Relaxed structures: Cmcm CrB(010) on Fd-3m MgCu2(111)

12 cells of CrB(010) on 5 of MgCu2(111), with [101] along [1-21]; the film is strained by +3.6% and −0.4% in the plane and −0.5% along its normal. The learned potential PET-MAD placed the film on the substrate, for up to three pairs of terminations. DFT then relaxed up to 6 Å on each side of the interface, with the rest of the substrate held and the rest of the film rigid, and the same atoms of each slab alone.

The interface (72 B, 72 Cr, 60 Cu and 30 Mg atoms), relaxed in r2SCAN+rVV10:
234
Lattice="0 8.4994 0 -12.2678 -4.2497 0 0 0 35.84" pbc="T T F"
Mg -9.817 0 6.811
Mg -4.91 0 6.811
Mg -0.003 0 6.811
Mg -7.364 4.249 6.811
Mg -2.457 4.249 6.811
Cu -7.362 -1.415 7.228
Cu -9.815 2.834 7.228
Cu -4.908 2.834 7.228
Cu -0.001 2.834 7.228
Cu -2.455 7.084 7.228
Mg -9.816 -2.834 7.742
Mg -7.362 1.415 7.742
Mg -2.455 1.415 7.742
Mg -4.909 5.665 7.742
Mg -0.002 5.665 7.742
Cu -11.043 -0.708 9.221
Cu -8.589 -0.711 9.219
Cu -6.136 -0.708 9.221
Cu -3.682 -0.711 9.219
Cu -9.816 1.418 9.22
Cu -4.909 1.418 9.22
Cu -0.002 1.418 9.22
Cu -11.043 3.538 9.219
Cu -8.59 3.542 9.221
Cu -6.136 3.538 9.219
Cu -3.683 3.542 9.221
Cu -1.228 3.538 9.219
Cu -7.362 5.667 9.22
Cu -2.455 5.667 9.22
Cu -1.229 7.792 9.221
Mg -9.815 -2.834 10.738
Mg -7.361 1.416 10.738
Mg -2.454 1.416 10.738
Mg -4.908 5.665 10.738
Mg -0.001 5.665 10.738
Cu -9.815 -0.001 11.21
Cu -4.908 -0.001 11.21
Cu -0.001 -0.001 11.21
Cu -7.362 4.249 11.21
Cu -2.454 4.249 11.21
Mg -7.361 -1.417 11.693
Mg -9.814 2.833 11.693
Mg -4.907 2.833 11.693
Mg 0 2.833 11.693
Mg -2.454 7.083 11.693
Cu -11.044 -3.546 13.192
Cu -9.818 -1.415 13.189
Cu -4.906 -1.409 13.184
Cu -11.032 0.707 13.192
Cu -8.586 0.708 13.2
Cu -6.131 0.71 13.198
Cu -3.687 0.706 13.194
Cu -1.224 0.705 13.208
Cu -12.262 2.834 13.213
Cu -7.354 2.847 13.201
Cu -2.454 2.835 13.213
Cu -8.584 4.958 13.195
Cu -6.136 4.962 13.199
Cu -3.679 4.953 13.19
Cu -1.229 4.957 13.21
Mg -7.363 -1.429 14.69
Mg -9.802 2.847 14.716
Mg -4.906 2.827 14.711
Mg -0.003 2.831 14.711
Mg -2.456 7.089 14.71
Cu -9.814 -2.836 15.162
Cu -12.231 1.385 15.185
Cu -2.478 1.385 15.188
Cu -7.35 1.454 15.168
Cu -4.893 5.693 15.152
Mg -9.806 0.02 15.799
Mg -4.927 0.014 15.838
Mg -7.34 4.248 15.85
Mg -2.441 4.231 15.812
Mg 0 8.489 15.835
Cu -10.971 -2.015 17.113
Cu -7.436 -0.029 17.05
Cu -10.963 2.117 17.136
Cu -1.218 2.11 17.117
Cu -4.773 4.266 17.102
Cu -1.287 6.308 17.104
Cu -3.742 6.478 17.146
Cu -8.525 -2.188 17.16
Cu -2.343 -0.013 17.211
Cu -6.143 2.146 17.19
Cu -3.756 2.092 17.171
Cu -8.529 2.173 17.189
Cu -9.941 4.27 17.172
Cu -0.031 4.251 17.238
Cu -6.149 6.364 17.169
B -9.307 -3.177 18.831
B -7.248 -1.108 18.757
B -3.126 -1.041 18.843
B -9.324 1.078 18.793
B -5.163 1.094 18.766
B -11.341 3.234 18.839
B -7.257 3.166 18.754
B -3.123 3.21 18.813
B -5.18 5.347 18.794
B -11.355 -1.017 18.855
B -1.115 1.024 18.863
B -1.092 5.273 18.865
Cr -11.365 -3.191 19.332
Cr -9.319 -1.022 19.292
Cr -5.173 -1.018 19.282
Cr -7.246 1.074 19.308
Cr -9.309 3.184 19.345
Cr -5.18 3.187 19.315
Cr -7.249 5.273 19.283
Cr -3.117 5.293 19.314
Cr -11.335 1.077 19.384
Cr -3.136 1.081 19.374
Cr -1.117 3.193 19.379
Cr -1.085 7.449 19.359
Cr -7.242 -1.051 20.917
Cr -5.195 1.072 20.94
Cr -7.241 3.189 20.933
Cr -5.195 5.313 20.935
Cr -9.293 -3.181 20.952
Cr -11.332 -1.058 20.974
Cr -3.147 -1.057 20.963
Cr -9.288 1.07 20.953
Cr -1.107 1.071 20.99
Cr -11.335 3.194 20.98
Cr -3.149 3.193 20.966
Cr -1.106 5.323 20.983
B -5.199 -1.056 21.542
B -7.241 5.317 21.541
B -11.33 -3.179 21.576
B -9.283 -1.054 21.55
B -11.33 1.07 21.59
B -7.241 1.068 21.553
B -3.154 1.068 21.584
B -9.284 3.196 21.569
B -5.199 3.194 21.558
B -1.107 3.195 21.589
B -3.155 5.317 21.563
B -1.108 7.443 21.585
B -8.258 -2.116 22.558
B -10.302 0.004 22.582
B -6.221 0.003 22.561
B -2.134 0.004 22.592
B -8.26 2.132 22.571
B -4.181 2.132 22.578
B -0.081 2.133 22.594
B -10.304 4.259 22.583
B -6.221 4.258 22.563
B -2.134 4.258 22.589
B -4.182 6.38 22.567
B -0.086 6.382 22.596
Cr -10.299 -2.116 23.191
Cr -6.222 -2.117 23.177
Cr -8.258 0.003 23.184
Cr -4.184 0.002 23.189
Cr -0.084 0.008 23.202
Cr -10.302 2.132 23.196
Cr -6.221 2.13 23.184
Cr -2.134 2.131 23.2
Cr -8.258 4.26 23.186
Cr -4.182 4.259 23.19
Cr -0.083 4.256 23.204
Cr -2.138 6.381 23.196
Cr -8.264 -2.118 24.817
Cr -10.308 0.007 24.817
Cr -6.219 0.007 24.817
Cr -2.13 0.007 24.817
Cr -8.264 2.132 24.817
Cr -4.175 2.132 24.817
Cr -0.085 2.132 24.817
Cr -10.308 4.257 24.817
Cr -6.219 4.257 24.817
Cr -2.13 4.257 24.817
Cr -4.175 6.381 24.817
Cr -0.085 6.381 24.817
B -10.309 -2.119 25.428
B -6.22 -2.119 25.428
B -8.265 0.006 25.428
B -4.175 0.006 25.428
B -0.086 0.006 25.428
B -10.309 2.131 25.428
B -6.22 2.131 25.428
B -2.131 2.131 25.428
B -8.265 4.256 25.428
B -4.175 4.256 25.428
B -0.086 4.256 25.428
B -2.131 6.381 25.428
B -9.288 -3.182 26.482
B -11.332 -1.057 26.482
B -7.243 -1.057 26.482
B -3.154 -1.057 26.482
B -9.288 1.068 26.482
B -5.198 1.068 26.482
B -1.109 1.068 26.482
B -11.332 3.193 26.482
B -7.243 3.193 26.482
B -3.154 3.193 26.482
B -5.198 5.318 26.482
B -1.109 5.318 26.482
Cr -11.332 -3.182 27.023
Cr -9.287 -1.057 27.023
Cr -5.198 -1.057 27.023
Cr -11.332 1.068 27.023
Cr -7.242 1.068 27.023
Cr -3.153 1.068 27.023
Cr -9.287 3.192 27.023
Cr -5.198 3.192 27.023
Cr -1.108 3.192 27.023
Cr -7.242 5.317 27.023
Cr -3.153 5.317 27.023
Cr -1.108 7.442 27.023
Cr -9.286 -3.179 28.753
Cr -11.33 -1.054 28.753
Cr -7.241 -1.054 28.753
Cr -3.152 -1.054 28.753
Cr -9.286 1.07 28.753
Cr -5.196 1.07 28.753
Cr -1.107 1.071 28.753
Cr -11.33 3.195 28.753
Cr -7.241 3.195 28.753
Cr -3.152 3.195 28.753
Cr -5.196 5.32 28.753
Cr -1.107 5.32 28.753
B -11.33 -3.18 29.088
B -9.286 -1.055 29.088
B -5.196 -1.055 29.088
B -11.33 1.069 29.088
B -7.241 1.07 29.088
B -3.152 1.07 29.088
B -9.286 3.194 29.088
B -5.196 3.194 29.088
B -1.107 3.194 29.088
B -7.241 5.319 29.088
B -3.152 5.319 29.088
B -1.107 7.444 29.088

The strained slab of Cmcm CrB(010) alone (72 B and 72 Cr atoms), relaxed in r2SCAN+rVV10:
144
Lattice="0 8.4994 0 -12.2678 -4.2497 0 0 0 24" pbc="T T F"
B -9.284 -3.177 6.865
B -11.328 -1.052 6.865
B -7.239 -1.052 6.865
B -3.15 -1.052 6.865
B -9.284 1.073 6.865
B -5.194 1.073 6.865
B -1.105 1.073 6.865
B -11.328 3.198 6.865
B -7.239 3.198 6.865
B -3.15 3.198 6.865
B -5.194 5.323 6.865
B -1.105 5.323 6.865
Cr -11.328 -3.177 7.279
Cr -9.284 -1.052 7.279
Cr -5.194 -1.052 7.279
Cr -11.328 1.073 7.279
Cr -7.239 1.073 7.279
Cr -3.15 1.073 7.279
Cr -9.284 3.198 7.279
Cr -5.194 3.198 7.279
Cr -1.105 3.198 7.279
Cr -7.239 5.323 7.279
Cr -3.15 5.323 7.279
Cr -1.105 7.448 7.279
Cr -9.284 -3.177 8.963
Cr -11.329 -1.052 8.963
Cr -7.239 -1.052 8.963
Cr -3.15 -1.052 8.963
Cr -9.284 1.073 8.963
Cr -5.194 1.072 8.963
Cr -1.105 1.073 8.963
Cr -11.328 3.197 8.963
Cr -7.239 3.197 8.963
Cr -3.15 3.197 8.963
Cr -5.194 5.323 8.963
Cr -1.105 5.322 8.963
B -11.328 -3.177 9.548
B -9.284 -1.052 9.548
B -5.194 -1.052 9.549
B -11.328 1.073 9.548
B -7.239 1.073 9.548
B -3.15 1.073 9.548
B -9.284 3.197 9.549
B -5.194 3.198 9.548
B -1.105 3.198 9.549
B -7.239 5.322 9.548
B -3.15 5.322 9.548
B -1.105 7.447 9.548
B -8.261 -2.115 10.569
B -10.306 0.01 10.569
B -6.217 0.01 10.569
B -2.127 0.01 10.569
B -8.261 2.135 10.569
B -4.172 2.135 10.569
B -0.083 2.135 10.569
B -10.306 4.26 10.569
B -6.217 4.26 10.569
B -2.128 4.26 10.569
B -4.172 6.385 10.569
B -0.083 6.385 10.569
Cr -10.306 -2.115 11.181
Cr -6.217 -2.115 11.181
Cr -8.261 0.01 11.181
Cr -4.172 0.01 11.181
Cr -0.083 0.01 11.181
Cr -10.306 2.135 11.181
Cr -6.217 2.135 11.181
Cr -2.128 2.135 11.181
Cr -8.261 4.26 11.181
Cr -4.172 4.26 11.181
Cr -0.083 4.26 11.181
Cr -2.127 6.385 11.181
Cr -8.261 -2.114 12.807
Cr -10.306 0.011 12.807
Cr -6.216 0.011 12.807
Cr -2.127 0.011 12.807
Cr -8.261 2.135 12.807
Cr -4.172 2.135 12.807
Cr -0.083 2.135 12.807
Cr -10.306 4.26 12.807
Cr -6.216 4.26 12.807
Cr -2.127 4.26 12.807
Cr -4.172 6.385 12.807
Cr -0.083 6.385 12.807
B -10.307 -2.115 13.418
B -6.218 -2.115 13.418
B -8.262 0.01 13.418
B -4.173 0.01 13.418
B -0.084 0.01 13.418
B -10.307 2.135 13.418
B -6.218 2.135 13.418
B -2.128 2.135 13.418
B -8.262 4.26 13.418
B -4.173 4.26 13.418
B -0.084 4.26 13.418
B -2.128 6.384 13.418
B -9.285 -3.178 14.473
B -11.33 -1.053 14.473
B -7.24 -1.053 14.473
B -3.151 -1.053 14.473
B -9.285 1.072 14.473
B -5.196 1.072 14.473
B -1.106 1.072 14.473
B -11.33 3.197 14.473
B -7.24 3.197 14.473
B -3.151 3.197 14.473
B -5.196 5.322 14.473
B -1.106 5.322 14.473
Cr -11.329 -3.178 15.013
Cr -9.284 -1.054 15.013
Cr -5.195 -1.054 15.013
Cr -11.329 1.071 15.013
Cr -7.24 1.071 15.013
Cr -3.15 1.071 15.013
Cr -9.284 3.196 15.013
Cr -5.195 3.196 15.013
Cr -1.106 3.196 15.013
Cr -7.24 5.321 15.013
Cr -3.15 5.321 15.013
Cr -1.106 7.446 15.013
Cr -9.283 -3.175 16.743
Cr -11.328 -1.051 16.743
Cr -7.238 -1.051 16.743
Cr -3.149 -1.051 16.743
Cr -9.283 1.074 16.743
Cr -5.194 1.074 16.743
Cr -1.105 1.074 16.743
Cr -11.328 3.199 16.743
Cr -7.238 3.199 16.743
Cr -3.149 3.199 16.743
Cr -5.194 5.324 16.743
Cr -1.105 5.324 16.743
B -11.328 -3.176 17.078
B -9.283 -1.052 17.078
B -5.194 -1.052 17.078
B -11.328 1.073 17.078
B -7.238 1.073 17.078
B -3.149 1.073 17.078
B -9.283 3.198 17.078
B -5.194 3.198 17.078
B -1.104 3.198 17.078
B -7.238 5.323 17.078
B -3.149 5.323 17.078
B -1.104 7.448 17.078

The interface (72 B, 72 Cr, 60 Cu and 30 Mg atoms), relaxed in r2SCAN+rVV10:
234
Lattice="0 8.4994 0 -12.2678 -4.2497 0 0 0 35.84" pbc="T T F"
Mg -9.817 0 6.904
Mg -4.91 0 6.904
Mg -0.003 0 6.904
Mg -7.364 4.249 6.904
Mg -2.457 4.249 6.904
Cu -7.362 -1.415 7.321
Cu -9.815 2.834 7.321
Cu -4.908 2.834 7.321
Cu -0.001 2.834 7.321
Cu -2.455 7.084 7.321
Mg -9.816 -2.834 7.835
Mg -7.362 1.415 7.835
Mg -2.455 1.415 7.835
Mg -4.909 5.665 7.835
Mg -0.002 5.665 7.835
Cu -11.043 -0.708 9.314
Cu -8.589 -0.711 9.312
Cu -6.136 -0.708 9.314
Cu -3.682 -0.711 9.312
Cu -9.816 1.418 9.313
Cu -4.909 1.418 9.313
Cu -0.002 1.418 9.313
Cu -11.043 3.538 9.312
Cu -8.59 3.542 9.314
Cu -6.136 3.538 9.312
Cu -3.683 3.542 9.314
Cu -1.228 3.538 9.312
Cu -7.362 5.667 9.313
Cu -2.455 5.667 9.313
Cu -1.229 7.792 9.314
Mg -9.815 -2.834 10.831
Mg -7.361 1.416 10.831
Mg -2.454 1.416 10.831
Mg -4.908 5.665 10.831
Mg -0.001 5.665 10.831
Cu -9.815 -0.001 11.303
Cu -4.908 -0.001 11.303
Cu -0.001 -0.001 11.303
Cu -7.362 4.249 11.303
Cu -2.454 4.249 11.303
Mg -7.361 -1.417 11.786
Mg -9.814 2.833 11.786
Mg -4.907 2.833 11.786
Mg 0 2.833 11.786
Mg -2.454 7.083 11.786
Cu -11.068 -3.534 13.245
Cu -6.124 0.692 13.239
Cu -1.214 0.714 13.24
Cu -6.152 4.941 13.245
Cu -9.851 -1.399 13.284
Cu -4.901 -1.425 13.325
Cu -8.599 0.715 13.316
Cu -3.668 0.699 13.31
Cu -7.378 2.826 13.325
Cu -2.422 2.85 13.284
Cu -8.611 4.948 13.307
Cu -3.677 4.963 13.311
Cu -0.004 7.08 13.315
Cu -11.059 0.721 13.393
Cu -1.215 4.969 13.392
Mg -7.356 -1.431 14.611
Mg -4.923 2.822 14.609
Mg -9.965 2.919 14.762
Mg -2.322 7.162 14.761
Mg -0.007 2.743 14.962
Cu -9.953 -2.796 15.223
Cu -2.324 1.456 15.219
Cu -7.212 1.279 15.256
Cu -5.047 5.529 15.261
Cu -0.003 5.711 15.509
Mg -9.895 0.014 15.871
Mg -2.385 4.262 15.873
Mg -5.19 -0.09 16.03
Mg -7.089 4.167 16.013
Cu -8.308 -2.166 16.766
Cu -3.98 2.075 16.764
Cu -8.532 2.181 16.834
Cu -3.743 6.429 16.851
Cu -2.773 0.021 17.024
Cu -9.496 4.27 17.034
Mg -0.004 0.095 17.106
Cu -10.744 2.109 17.447
Cu -1.53 6.359 17.441
Cu -7.836 0.012 17.534
Cu -1.755 2.219 17.549
Cu -0.01 4.209 17.522
Cu -4.455 4.258 17.531
Cu -10.532 -2.029 17.552
Cu -6.199 2.093 17.562
Cu -6.088 6.342 17.555
Cr -8.191 -2.123 19.193
Cr -10.231 0.029 19.163
Cr -6.082 0.007 19.208
Cr -2.019 0.012 19.244
Cr -4.102 2.125 19.19
Cr -8.205 2.167 19.203
Cr -10.273 4.262 19.247
Cr -6.211 4.263 19.21
Cr -2.066 4.282 19.163
Cr -4.094 6.41 19.212
Cr -0.013 2.142 19.253
Cr -0.011 6.402 19.277
B -10.231 -2.096 19.742
B -6.145 -2.111 19.73
B -8.173 0.02 19.712
B -4.071 0.022 19.747
B -10.241 2.148 19.734
B -6.151 2.139 19.741
B -2.059 2.144 19.74
B -8.222 4.266 19.747
B -4.123 4.265 19.712
B -0.014 4.271 19.734
B -2.056 6.39 19.732
B -0.012 0.021 19.767
B -11.246 -1.026 20.745
B -7.161 -1.041 20.726
B -9.211 1.078 20.724
B -3.085 3.213 20.718
B -5.137 5.321 20.732
B -9.22 -3.164 20.751
B -3.07 -1.046 20.755
B -5.115 1.083 20.752
B -1.035 1.085 20.78
B -11.257 3.207 20.787
B -7.179 3.202 20.756
B -1.052 5.316 20.752
Cr -11.257 -3.154 21.41
Cr -9.203 -1.031 21.383
Cr -5.12 -1.049 21.394
Cr -11.255 1.072 21.395
Cr -7.168 1.073 21.385
Cr -3.08 1.091 21.401
Cr -9.213 3.199 21.403
Cr -5.125 3.209 21.383
Cr -1.041 3.215 21.39
Cr -7.177 5.335 21.394
Cr -3.094 5.32 21.386
Cr -1.036 7.446 21.413
Cr -9.213 -3.166 23.002
Cr -11.258 -1.042 23
Cr -7.169 -1.044 22.994
Cr -3.082 -1.046 23.002
Cr -9.214 1.081 22.995
Cr -5.126 1.082 22.999
Cr -1.036 1.083 23.009
Cr -11.259 3.207 23.011
Cr -7.168 3.206 23.001
Cr -3.081 3.207 22.994
Cr -5.126 5.331 22.997
Cr -1.037 5.33 23.002
B -11.259 -3.168 23.619
B -9.214 -1.044 23.619
B -5.125 -1.044 23.619
B -11.259 1.081 23.619
B -7.17 1.081 23.619
B -3.08 1.081 23.619
B -9.214 3.206 23.619
B -5.125 3.206 23.619
B -1.036 3.206 23.619
B -7.17 5.331 23.619
B -3.08 5.331 23.619
B -1.036 7.456 23.619
B -8.193 -2.106 24.63
B -10.237 0.019 24.63
B -6.148 0.019 24.63
B -2.059 0.019 24.63
B -8.193 2.144 24.63
B -4.103 2.144 24.63
B -0.014 2.144 24.63
B -10.237 4.269 24.63
B -6.148 4.269 24.63
B -2.059 4.269 24.63
B -4.103 6.394 24.63
B -0.014 6.394 24.63
Cr -10.237 -2.104 25.245
Cr -6.148 -2.104 25.245
Cr -8.192 0.02 25.245
Cr -4.103 0.02 25.245
Cr -0.014 0.02 25.245
Cr -10.237 2.145 25.245
Cr -6.148 2.145 25.245
Cr -2.058 2.145 25.245
Cr -8.192 4.27 25.245
Cr -4.103 4.27 25.245
Cr -0.014 4.27 25.245
Cr -2.058 6.395 25.245
Cr -8.19 -2.106 26.847
Cr -10.235 0.019 26.847
Cr -6.146 0.018 26.847
Cr -2.057 0.018 26.847
Cr -8.19 2.143 26.847
Cr -4.101 2.143 26.847
Cr -0.012 2.143 26.847
Cr -10.235 4.268 26.847
Cr -6.146 4.268 26.847
Cr -2.057 4.268 26.847
Cr -4.101 6.393 26.847
Cr -0.012 6.393 26.847
B -10.237 -2.107 27.48
B -6.147 -2.107 27.48
B -8.192 0.018 27.48
B -4.103 0.018 27.48
B -0.014 0.018 27.48
B -10.237 2.143 27.48
B -6.147 2.143 27.48
B -2.058 2.143 27.48
B -8.192 4.267 27.48
B -4.103 4.267 27.48
B -0.014 4.267 27.48
B -2.058 6.392 27.48
B -9.215 -3.17 28.555
B -11.26 -1.045 28.555
B -7.171 -1.045 28.555
B -3.081 -1.045 28.555
B -9.215 1.08 28.555
B -5.126 1.08 28.555
B -1.037 1.08 28.555
B -11.26 3.205 28.555
B -7.171 3.205 28.555
B -3.081 3.205 28.555
B -5.126 5.33 28.555
B -1.037 5.33 28.555
Cr -11.261 -3.169 28.98
Cr -9.216 -1.044 28.98
Cr -5.127 -1.044 28.98
Cr -11.261 1.081 28.98
Cr -7.171 1.081 28.98
Cr -3.082 1.081 28.98
Cr -9.216 3.206 28.98
Cr -5.127 3.206 28.98
Cr -1.037 3.206 28.98
Cr -7.171 5.331 28.98
Cr -3.082 5.331 28.98
Cr -1.037 7.456 28.98

The strained slab of Cmcm CrB(010) alone (72 B and 72 Cr atoms), relaxed in r2SCAN+rVV10:
144
Lattice="0 8.4994 0 -12.2678 -4.2497 0 0 0 23.04" pbc="T T F"
Cr -8.2 -2.112 6.672
Cr -10.245 0.013 6.672
Cr -6.156 0.013 6.672
Cr -2.066 0.013 6.672
Cr -8.2 2.138 6.672
Cr -4.111 2.138 6.672
Cr -0.022 2.138 6.672
Cr -10.245 4.263 6.672
Cr -6.156 4.263 6.672
Cr -2.067 4.263 6.672
Cr -4.111 6.387 6.672
Cr -0.022 6.387 6.672
B -10.245 -2.112 7.077
B -6.156 -2.112 7.077
B -8.2 0.013 7.077
B -4.111 0.013 7.077
B -0.022 0.013 7.077
B -10.245 2.138 7.077
B -6.156 2.138 7.077
B -2.067 2.138 7.077
B -8.2 4.263 7.077
B -4.111 4.263 7.077
B -0.022 4.263 7.077
B -2.067 6.387 7.077
B -9.223 -3.174 8.141
B -11.267 -1.049 8.141
B -7.178 -1.05 8.141
B -3.089 -1.05 8.141
B -9.223 1.075 8.141
B -5.133 1.075 8.141
B -1.044 1.075 8.141
B -11.267 3.2 8.141
B -7.178 3.2 8.141
B -3.089 3.2 8.141
B -5.133 5.325 8.141
B -1.044 5.325 8.141
Cr -11.267 -3.174 8.795
Cr -9.223 -1.05 8.795
Cr -5.133 -1.05 8.795
Cr -11.267 1.075 8.795
Cr -7.178 1.075 8.795
Cr -3.089 1.075 8.795
Cr -9.223 3.2 8.795
Cr -5.133 3.2 8.795
Cr -1.044 3.2 8.795
Cr -7.178 5.325 8.795
Cr -3.089 5.325 8.795
Cr -1.044 7.449 8.795
Cr -9.223 -3.174 10.398
Cr -11.267 -1.049 10.398
Cr -7.178 -1.049 10.398
Cr -3.089 -1.05 10.398
Cr -9.223 1.075 10.398
Cr -5.133 1.075 10.398
Cr -1.044 1.075 10.398
Cr -11.267 3.2 10.398
Cr -7.178 3.2 10.398
Cr -3.089 3.2 10.398
Cr -5.133 5.325 10.398
Cr -1.044 5.325 10.398
B -11.267 -3.175 11.017
B -9.223 -1.05 11.017
B -5.133 -1.05 11.017
B -11.267 1.075 11.017
B -7.178 1.075 11.017
B -3.089 1.075 11.017
B -9.223 3.2 11.017
B -5.133 3.2 11.017
B -1.044 3.2 11.017
B -7.178 5.325 11.017
B -3.089 5.325 11.017
B -1.044 7.45 11.017
B -8.201 -2.112 12.027
B -10.245 0.013 12.027
B -6.156 0.013 12.027
B -2.067 0.013 12.027
B -8.201 2.138 12.027
B -4.112 2.138 12.027
B -0.022 2.138 12.027
B -10.245 4.263 12.027
B -6.156 4.263 12.027
B -2.067 4.263 12.027
B -4.112 6.388 12.027
B -0.022 6.388 12.027
Cr -10.245 -2.111 12.642
Cr -6.156 -2.111 12.642
Cr -8.2 0.014 12.642
Cr -4.111 0.014 12.642
Cr -0.022 0.014 12.642
Cr -10.245 2.139 12.642
Cr -6.156 2.139 12.642
Cr -2.067 2.139 12.642
Cr -8.2 4.264 12.642
Cr -4.111 4.264 12.642
Cr -0.022 4.264 12.642
Cr -2.067 6.389 12.642
Cr -8.199 -2.112 14.244
Cr -10.243 0.012 14.244
Cr -6.154 0.012 14.244
Cr -2.065 0.012 14.244
Cr -8.199 2.137 14.244
Cr -4.109 2.137 14.244
Cr -0.02 2.137 14.244
Cr -10.243 4.262 14.244
Cr -6.154 4.262 14.244
Cr -2.065 4.262 14.244
Cr -4.109 6.387 14.244
Cr -0.02 6.387 14.244
B -10.245 -2.113 14.877
B -6.156 -2.113 14.877
B -8.2 0.012 14.877
B -4.111 0.012 14.877
B -0.022 0.012 14.877
B -10.245 2.136 14.877
B -6.156 2.136 14.877
B -2.066 2.136 14.877
B -8.2 4.261 14.877
B -4.111 4.261 14.877
B -0.022 4.261 14.877
B -2.066 6.386 14.877
B -9.224 -3.176 15.952
B -11.268 -1.051 15.952
B -7.179 -1.051 15.952
B -3.09 -1.051 15.952
B -9.224 1.074 15.952
B -5.134 1.074 15.952
B -1.045 1.074 15.952
B -11.268 3.199 15.952
B -7.179 3.199 15.952
B -3.09 3.199 15.952
B -5.134 5.324 15.952
B -1.045 5.324 15.952
Cr -11.269 -3.175 16.377
Cr -9.224 -1.05 16.377
Cr -5.135 -1.05 16.377
Cr -11.269 1.075 16.377
Cr -7.179 1.075 16.377
Cr -3.09 1.075 16.377
Cr -9.224 3.2 16.377
Cr -5.135 3.2 16.377
Cr -1.046 3.2 16.377
Cr -7.179 5.325 16.377
Cr -3.09 5.325 16.377
Cr -1.046 7.449 16.377
